Relaxed structures: amorphous Ge50As17Se24S9

A learned potential made each cell by melting and quenching, and DFT then relaxed it at 0 K.

A cell of the glass, with its volume free (As16Ge48S9Se23), relaxed in r2SCAN+rVV10:
96
Lattice="13.4343 0 0 0 13.4343 0 0 0 13.4343" pbc="T T T"
Ge 0.962 2.951 0.023
Ge 2.455 11.341 0.112
Ge 10.11 6.455 0.368
Ge 12.683 0.528 0.58
S 3.073 2.573 0.727
Ge 4.364 4.495 0.677
Ge 9.341 12.121 0.65
Ge 0.765 6.43 0.826
Ge 6.952 12.467 0.905
Ge 12.322 9.867 0.985
As 8.817 8.553 1.066
Ge 0.324 11.872 1.345
S 9.503 2.351 1.456
Ge 4.006 9.947 1.465
Ge 3.032 6.182 1.844
S 13.209 2.37 1.877
Ge 12.011 6.577 2.007
Ge 6.538 1.258 2.07
Se 7.74 5.267 2.16
Ge 5.909 3.677 2.443
Ge 5.543 11.48 2.582
S 10.311 12.358 2.685
Ge 3.873 8.165 3.132
As 4.49 0.216 3.234
Ge 2.259 2.071 3.157
As 12.145 8.748 3.152
As 9.712 8.558 3.39
Se 1.448 12.318 3.421
Ge 9.98 1.836 3.741
Se 2.494 4.676 3.74
Ge 9.405 4.36 3.84
S 11.507 5.202 3.752
As 6.305 8.197 3.847
S 7.81 0.799 4.005
Ge 9.261 10.877 4.094
Ge 4.835 4.498 4.495
Ge 6.766 10.636 4.539
Se 2.051 8.123 4.582
Ge 5.824 0.632 5.227
As 11.667 0.22 5.603
Ge 6.008 6.509 5.63
Ge 0.37 12.525 5.607
Ge 2.683 10.212 5.767
Se 8.118 5.118 5.925
As 2.411 2.044 6.044
Ge 4.8 2.68 6.224
As 10.496 11.546 6.161
Se 0.164 10.268 6.372
As 6.235 12.031 6.565
As 2.406 13.159 6.899
Se 2.292 5.803 7.042
Se 12.52 3.567 7.17
Se 9.011 9.033 7.209
Ge 8.582 12.757 7.184
Se 9.104 1.689 7.26
Ge 1.466 3.646 7.631
As 5.549 7.952 7.561
Ge 11.54 1.164 8.013
As 5.423 4.131 8.209
Ge 9.145 5.375 8.224
Se 2.93 9.385 8.173
Ge 4.107 6.244 8.629
Ge 7.756 7.447 8.573
Ge 0.788 10.491 8.916
Se 13.051 6.734 9.021
As 1.297 13.008 9.085
Se 4.991 0.735 9.232
Ge 11.594 4.802 9.325
Ge 9.343 9.984 9.384
Ge 4.931 10.333 9.377
Ge 7.611 3.872 9.529
Se 8.806 12.28 9.514
Ge 4.221 2.887 9.893
Se 1.868 3.168 9.925
Se 11.662 10.102 9.988
Ge 3.498 12.424 10.13
Ge 7.749 1.538 10.672
Se 7.852 8.647 10.659
Se 3.204 6.637 10.801
Ge 12.257 7.904 10.919
Se 6.876 5.523 11.234
Ge 4.011 8.871 11.311
Se 10.197 2.209 11.445
S 10.568 6.616 11.581
As 1.811 9.905 11.727
Ge 5.287 3.895 11.928
Se 0.467 1.144 12.023
Se 5.995 12.024 12.215
As 3.862 13.143 12.498
S 6.574 2.209 12.627
S 0.519 4.908 12.583
Ge 0.254 8.444 12.881
As 10.203 10.03 13.138
Ge 10.316 0.865 13.362
Ge 8.702 4.234 13.364
Se 5.156 8.457 13.401

A cell of the glass, with its volume free (As18Ge52S9Se25), relaxed in r2SCAN+rVV10:
104
Lattice="13.8845 0 0 0 13.8845 0 0 0 13.8845" pbc="T T T"
Se 0.151 10.603 0.274
As 0.967 6.123 0.51
Ge 13.174 12.784 0.546
Se 10.027 11.146 0.625
Ge 11.363 4.564 0.68
S 9.872 0.712 0.782
As 3.269 9.507 1.356
Ge 13.798 4.084 1.534
Ge 4.051 11.976 1.658
As 5.045 7.768 1.808
Se 8.612 7.238 1.991
S 3.66 4.319 2.094
Se 6.424 11.769 2.115
Ge 1.882 2.453 2.402
Ge 10.409 5.853 2.688
Ge 12.772 13.044 2.876
S 13.079 1.375 3.041
Ge 3.299 6.443 3.123
S 13.375 8.367 3.355
Ge 1.932 8.661 3.532
As 10.452 12.82 3.631
As 9.316 3.812 3.676
Se 0.027 5.101 3.913
Ge 7.242 7.475 4.002
Ge 6.495 10.145 4.036
As 10.482 10.417 4.015
As 0.62 11.785 4.044
Se 7.61 1.073 4.186
Se 7.108 4.717 4.163
Ge 3.928 12.719 4.32
Ge 12.017 6.692 4.533
Ge 12.802 10.141 4.697
Se 4.139 10.334 4.844
Se 2.493 2.513 4.905
Ge 12.937 1.312 5.327
Se 4.327 6.144 5.309
Ge 6.184 13.415 5.285
Ge 0.415 3.392 5.582
Se 9.198 7.785 5.736
As 11.011 13.718 5.858
Ge 9.184 1.406 5.979
Se 7.367 11.442 5.971
Ge 0.477 13.302 5.978
As 9.9 3.74 6.113
Ge 7.581 4.586 6.546
Ge 9.799 10.248 6.467
Ge 2.836 13.443 6.571
As 12.475 9.833 7.101
Ge 2.821 6.219 7.197
S 1.818 8.316 7.225
Ge 6.235 0.549 7.546
Ge 7.884 6.887 7.567
Ge 0.807 4.672 7.65
Se 12.768 6.045 7.78
Ge 13.644 11.86 7.849
Ge 6.185 2.981 7.925
As 5.781 8.3 7.944
Se 8.571 0.455 8.104
Ge 2.298 11.706 8.343
Ge 2.743 1.235 8.473
Se 12.577 1.68 8.601
Se 3.922 3.295 8.624
Ge 13.723 8.18 8.645
Se 4.626 6.354 8.818
Ge 3.286 9.471 8.786
Ge 0.806 2.662 9.166
As 5.513 12.776 9.169
Se 9.503 6.811 9.307
Se 8.283 10.44 9.374
Ge 12.618 13.344 9.598
S 7.279 3.87 9.729
As 3.284 13.264 10.075
Ge 6.757 8.733 10.208
Se 1.572 6.629 10.674
Ge 1.907 9.019 10.935
Se 11.628 10.253 10.941
Ge 6.834 13.815 10.945
Ge 10.534 13.274 11.003
Se 10.206 1.958 11.127
As 0.648 12.939 11.099
Ge 7.76 2.235 11.152
Ge 8.424 11.981 11.189
Ge 7.965 6.715 11.278
Ge 0.835 3.384 11.539
Se 5.297 10.162 11.67
Ge 0.052 10.609 11.759
Ge 0.038 5.62 12.213
As 3.177 3.065 12.267
As 11.473 6.001 12.506
S 8.577 8.606 12.734
S 13.244 2.188 12.779
Ge 3.565 8.78 12.829
Ge 10.609 9.429 12.941
Ge 3.784 12.905 12.928
Ge 0.64 0.4 13.152
S 7.767 3.263 13.182
Se 6.053 13.737 13.203
Ge 7.45 10.889 13.346
As 4.864 6.73 13.423
Ge 10.99 13.088 13.424
Ge 9.931 2.653 13.512
As 2.828 1.179 13.836
Ge 3.09 5.037 13.88
Se 12.122 7.882 13.876

A cell of the glass, with its volume free (As16Ge48S9Se23), relaxed in r2SCAN+rVV10:
96
Lattice="13.3809 0 0 0 13.3809 0 0 0 13.3809" pbc="T T T"
Ge 11.316 7.248 0.015
Se 3.371 1.912 0.213
Ge 2.34 8.382 0.222
Se 13.309 12.16 0.205
Se 7.25 6.701 0.762
Se 3.143 5.888 0.972
Ge 6.914 8.991 1.118
Se 9.038 12.251 1.388
Ge 0.326 0.845 1.535
Ge 10.888 3.484 1.804
Ge 9.093 9.889 1.811
Se 7.107 1.958 1.902
Ge 5.529 5.365 1.999
Se 0.578 8.565 2.073
Se 3.239 11.637 2.077
As 11.37 1.076 2.186
Ge 8.364 4.154 2.371
Se 10.812 6.73 2.373
Ge 12.674 5.034 2.659
S 5.436 9.343 2.749
Ge 2.323 0.301 2.899
Ge 3.869 2.347 2.862
Ge 1.668 6.308 2.988
Ge 7.583 13.188 3.196
S 1.887 3.509 3.459
Ge 5.495 7.272 3.651
Se 12.164 11.018 3.933
Ge 10.034 9.6 4.174
Ge 0.972 9.51 4.316
As 11.679 1.485 4.555
As 8.667 3.528 4.825
Ge 9.257 1.085 4.859
S 3.586 7.414 4.873
Ge 12.327 3.975 4.995
S 4.926 4.099 5.118
Ge 11.004 7.398 5.108
As 1.962 12.742 5.147
Se 7.441 7.027 5.193
S 13.374 7.404 5.261
Ge 12.924 12.853 5.326
Se 8.16 10.727 5.515
Ge 1.263 3.335 5.663
Ge 10.3 5.016 6.024
Ge 6.635 3.231 6.273
As 6.393 0.738 6.413
As 2.514 1.349 6.464
Ge 4.402 5.938 6.475
Ge 7.582 8.721 6.915
As 8.715 0.815 7.238
Se 11.097 8.857 7.193
Se 2.178 4.985 7.301
As 5.221 9.408 7.316
Ge 9.527 11.83 7.432
S 1.475 9.432 7.508
Se 12.433 12.756 7.651
Ge 13.321 7.647 7.767
Ge 9.348 5.749 8.188
Ge 1.004 0.712 8.261
As 4.953 0.298 8.421
Ge 3.771 3.328 8.442
Ge 7.319 4.37 8.393
Ge 9.285 8.221 8.834
Ge 5.794 11.333 8.764
Ge 11.211 2.068 8.941
S 0.085 2.643 8.897
S 8.026 11.258 9.245
Ge 5.078 7.899 9.316
As 5.224 5.31 9.352
Ge 1.523 10.034 9.637
Se 11.012 4.844 9.716
As 8.079 2.614 9.917
Ge 1.696 12.514 10.061
Ge 6.06 1.312 10.388
S 2.634 2.91 10.384
Se 12.84 9.362 10.659
Se 6.981 7.952 10.827
Se 11.182 0.48 10.901
As 3.36 8.798 10.874
Se 0.81 5.694 11.042
As 4.783 10.767 11.003
Ge 0.067 0.244 11.6
Ge 4.486 2.815 11.61
Ge 8.728 11.623 11.593
As 3.493 12.726 11.713
As 5.54 5.003 11.843
Ge 9.863 5.53 11.849
As 7.79 3.875 11.993
Ge 6.841 9.986 12.183
Se 6.878 13.333 12.213
Ge 0.241 7.69 12.263
Se 11.274 3.632 12.755
Ge 0.979 2.231 12.956
Ge 0.281 4.643 13.178
Se 10.453 9.472 13.249
Ge 8.546 1.6 13.26
Ge 2.22 11.131 13.351

A cell of the glass, with its volume free (As18Ge52S9Se25), relaxed in r2SCAN+rVV10:
104
Lattice="13.8111 0 0 0 13.8111 0 0 0 13.8111" pbc="T T T"
Ge 4.797 9.916 0.348
Ge 7.28 10.334 0.261
As 12.74 4.636 0.43
Ge 5.342 7.414 0.385
Ge 0.014 2.397 0.473
Ge 2.384 4.962 1.14
As 8.509 12.362 1.08
Ge 4.562 0.926 1.238
Ge 3.915 12.181 1.203
Ge 10.456 3.917 1.253
Ge 10.78 11.365 1.365
Ge 6.901 3.482 1.526
Ge 8.678 8.649 1.486
Ge 0.45 11.163 1.598
S 10.444 1.645 1.687
Se 0.154 8.839 1.893
Ge 4.669 4.466 2.115
As 0.223 5.485 2.319
Se 12.521 12.639 2.377
Se 6.584 1.366 2.633
S 0.389 1.774 2.698
Ge 7.718 6.729 2.742
As 5.259 6.743 2.755
As 10.621 9.396 2.785
S 2.23 11.907 2.756
Ge 8.707 4.448 3
Ge 7.139 12.655 3.345
Ge 2.623 1.002 3.599
As 13.224 3.636 3.729
Se 6.204 10.304 3.809
Se 3.62 3.487 4.137
Ge 0.17 8.524 4.289
Se 9.283 12.86 4.58
S 1.919 7.186 4.654
Ge 4.067 8.266 4.665
Se 12.105 7.118 4.783
Ge 9.828 10.567 4.819
S 8.261 7.256 5.056
Ge 7.702 9.524 5.411
As 13.801 10.726 5.434
As 7.398 3.389 5.519
S 1.717 0.453 5.676
As 0.824 4.033 5.711
Se 5.319 0.134 5.769
Ge 5.124 2.53 5.849
As 11.785 0.922 6.016
S 10.725 4.494 5.956
Se 3.405 10.488 6.098
Ge 6.868 5.767 6.259
Ge 12.744 5.494 6.511
Se 4.718 6.67 6.534
Ge 0.173 1.83 6.604
Ge 11.603 10.649 6.579
Ge 10.577 2.677 7.242
Ge 1.392 9.93 7.287
Ge 8.1 13.729 7.613
As 8.186 2.534 7.747
Se 7.068 10.128 7.664
Ge 11.734 12.883 7.68
Se 4.03 3.309 7.801
Se 1.542 7.596 7.765
Ge 4.608 13.213 7.983
Ge 4.514 10.637 8.315
Se 7.79 5.695 8.409
Se 12.016 9.395 8.588
Ge 3.134 1.276 8.709
Ge 11.741 5.985 8.814
Ge 8.051 8.053 8.814
Ge 0.695 1.265 8.926
Se 10.033 13.43 9.247
As 1.8 11.303 9.278
Ge 13.626 12.786 9.349
Se 11.415 3.528 9.473
Se 6.424 13.58 9.636
Ge 10.34 8.005 9.654
Ge 1.388 7.538 10.125
Se 2.441 5.339 10.226
Ge 13.503 2.765 10.624
As 4.653 7.907 10.712
Se 6.539 3.641 10.828
S 3.417 1.571 10.908
Se 12.965 6.859 10.861
Ge 7.039 8.012 11.054
Ge 5.609 1.48 11.163
Ge 1.931 9.796 11.287
As 4.357 10.13 11.668
As 7.765 10.275 11.666
As 10.041 9.394 11.849
Ge 12.987 12.598 11.756
Ge 0.639 4.839 11.882
Ge 12.744 1.139 12.409
Ge 4.216 6.02 12.352
Se 9.828 3.559 12.613
As 9.045 13.146 12.587
Ge 10.968 11.556 12.711
Ge 7.455 4.177 12.962
Ge 0.89 11.362 12.966
Se 2.687 12.876 13.006
Ge 7.656 6.701 13.071
Se 6.248 0.611 13.217
Ge 10.446 1.24 13.299
Se 2.174 3.039 13.462
As 9.997 7.519 13.52
S 2.348 6.774 13.617

A cell of the glass, with its volume free (As16Ge48S9Se23), relaxed in r2SCAN+rVV10:
96
Lattice="13.5509 0 0 0 13.5509 0 0 0 13.5509" pbc="T T T"
Se 5.745 8.553 0.042
As 0.033 7.122 0.122
S 8.994 12.191 0.134
Se 4.116 0.951 0.292
Ge 8.374 9.966 0.297
Ge 6.331 6.096 0.402
As 13.456 4.686 0.507
Ge 0.645 13.385 0.629
Ge 5.65 12.6 0.668
S 7.22 1.116 0.834
Ge 10.407 4.54 0.94
Ge 6.429 3.318 1.287
Se 3.48 10.89 1.356
Se 3.535 4.858 1.505
Se 10.758 9.148 1.54
Se 12.923 1.344 2.087
Ge 11.73 11.352 2.134
Ge 12.428 7.4 2.277
Ge 1.785 12.119 2.397
Ge 9.426 12.373 2.361
As 8.668 3.46 2.51
As 7.65 7.134 2.721
Se 2.349 7.775 2.654
Ge 8.224 1.01 2.871
S 11.104 5.708 2.873
Ge 4.188 9.327 3.21
Ge 2.991 3.513 3.458
Ge 9.236 8.86 3.46
Se 7.881 10.865 3.464
Ge 1.18 1.815 3.552
Ge 0.09 10.866 3.637
Ge 5.453 2.947 3.674
Ge 0.487 8.46 3.922
Se 2.581 -0.001 4.125
Ge 8.157 5.191 4.167
Ge 5.626 7.329 4.332
As 6.272 0.673 4.429
Se 2.051 5.213 4.909
As 5.92 4.876 5.232
As 10.843 8.772 5.345
Se 3.627 10.391 5.314
Se 13.328 2.376 5.541
As 10.552 11.191 5.741
Se 9.848 1.363 5.798
Ge 13.031 11.576 5.886
Ge 3.45 8.014 6.011
As 9.689 5.202 6.073
Se 6.805 8.353 6.244
As 0.918 7.844 6.279
Ge 7.598 0.994 6.506
Ge 9.052 7.551 6.453
Se 3.525 2.38 6.585
Ge 1.591 3.686 6.689
Ge 13.187 0.273 6.89
Ge 7.535 4.654 7.233
Ge 3.183 0.001 7.421
Ge 0.643 10.036 7.449
Ge 10.897 0.48 7.771
S 7.548 12.52 7.769
Ge 9.805 11.795 8.06
As 6.773 2.538 8.198
S 1.094 0.363 8.511
Ge 3.622 8.207 8.548
S 12.098 5.442 8.694
Se 9.284 7.895 8.766
Se 12.255 9.468 8.753
Ge 0.694 4.779 8.859
Ge 7.601 6.26 9.181
Ge 2.509 10.412 9.257
S 4.353 0.501 9.388
Se 10.704 1.94 9.607
Ge 1.856 6.828 9.678
Ge 8.332 1.795 9.932
As 5.566 7.411 9.945
Ge 7.609 12.914 10.239
S 0.518 3.118 10.428
Se 4.405 3.633 10.354
Ge 0.021 8.383 10.409
As 9.682 11.551 10.575
Ge 3.547 12.34 10.582
Ge 11.486 5.415 10.9
Ge 8.966 5.276 11.05
S 1.365 10.003 11.205
Ge 6.411 9.339 11.398
As 8.882 9.411 11.423
As 5.773 11.765 11.535
Ge 2.54 2.754 11.555
Ge 5.013 5.64 11.631
Se 8.099 3.185 11.84
Se 2.78 6.647 12.041
As 11.864 7.66 11.992
Ge 12.328 3.42 12.202
Ge 2.351 0.341 12.321
Ge 2.115 4.517 13.201
Se 8.805 6.319 13.268
Se 12.479 11.877 13.481

A cell of the glass, with its volume free (As18Ge52S9Se25), relaxed in r2SCAN+rVV10:
104
Lattice="13.7949 0 0 0 13.7949 0 0 0 13.7949" pbc="T T T"
Ge 9.619 6.969 0.178
Se 6.888 10.725 0.184
As 1.386 4.965 0.48
S 6.089 7.411 0.562
As 12.018 11.717 0.569
Ge 9.163 9.505 0.669
Ge 0.691 11.304 0.698
Ge 11.972 0.371 1.169
Ge 0.23 1.684 1.154
Se 11.722 7.504 1.312
Ge 1.742 7.27 1.359
As 4.483 13.264 1.388
Ge 6.687 5.269 1.574
Ge 3.232 4.002 1.829
As 13.311 4.003 1.792
Se 8.996 5.173 1.928
Ge 4.217 7.714 1.941
Se 7.89 0.491 2.032
Ge 5.935 11.461 2.304
Ge 2.246 12.323 2.413
Ge 5.5 1.444 2.592
Ge 9.908 11.001 2.765
S 8.686 8.936 2.926
Ge 4.68 5.577 2.992
Se 1.277 0.672 3.055
As 0.165 9.898 3.225
Se 11.168 0.608 3.393
As 5.262 9.35 3.424
As 0.467 7.337 3.494
Ge 7.923 12.375 3.55
Ge 9.619 6.826 3.917
As 0.394 4.146 4.06
As 2.67 3.201 4.156
Ge 11.89 10.684 4.391
Se 4.824 0.194 4.645
As 1.6 11.183 4.676
Ge 12.725 2.108 4.771
Ge 3.344 9.469 4.896
Se 11.005 3.954 5.098
Ge 2.358 7.192 5.082
Se 11.413 8.485 5.247
As 3.886 5.187 5.263
Ge 7.076 0.01 5.39
As 7.672 2.416 5.441
Se 7.682 6.748 5.513
Ge 7.815 9.145 5.931
Ge 12.817 5.651 6.299
Se 9.958 12.607 6.341
Ge 12.321 12.001 6.519
Se 2.061 0.594 6.644
Ge 13.344 0.576 6.917
Ge 9.556 3.164 6.859
S 4.167 10.254 6.886
Se 6.059 3.105 7.132
Se 1.147 7.388 7.122
Se 6.672 12.874 7.549
S 0.101 3.85 7.558
Ge 11.269 8.652 7.58
Ge 5.951 8.944 7.683
As 11.21 1.982 8.141
Ge 7.95 4.657 8.241
S 9.077 8.854 8.177
Ge 2.013 5.245 8.327
Se 11.29 6.36 8.304
S 12.315 10.493 8.282
Ge 2.192 10.739 8.353
Ge 8.909 12.972 8.435
Se 5.338 6.837 8.613
Ge 2.561 0.453 8.971
Ge 6.043 1.562 9.246
Ge 12.467 4.173 9.43
As 3.908 12.259 9.381
As 0.141 0.118 9.503
Ge 8.823 10.729 9.497
As 3.583 2.55 9.733
Ge 9.636 1.235 9.755
Ge 0.135 7.995 9.949
Se 2.591 8.773 9.924
Se 6.509 9.962 9.972
Se 8.073 3.069 10.25
Ge 7.076 7.383 10.335
Se 0.785 5.648 10.471
As 0.096 11.759 10.702
As 13.294 1.893 11.048
Se 10.079 10.39 11.497
Ge 11.169 0.699 11.645
Ge 3.604 11.821 11.737
Se 10.437 6.002 11.946
Ge 11.769 12.101 11.921
S 7.021 0.154 12.113
Ge 3.585 1.783 12.053
Ge 3.431 9.33 12.135
Se 3.674 5.595 12.203
Ge 5.215 7.431 12.164
S 13.353 8.711 12.164
Ge 1.432 12.61 12.563
Ge 1.252 1.263 12.741
Ge 4.921 13.546 12.766
Ge 12.626 6.421 13.009
Ge 4.392 3.616 13.453
Ge 1.345 9.09 13.532
S 10.486 1.494 13.62
Se 6.736 3.62 13.676
Ge 8.393 12.864 13.677
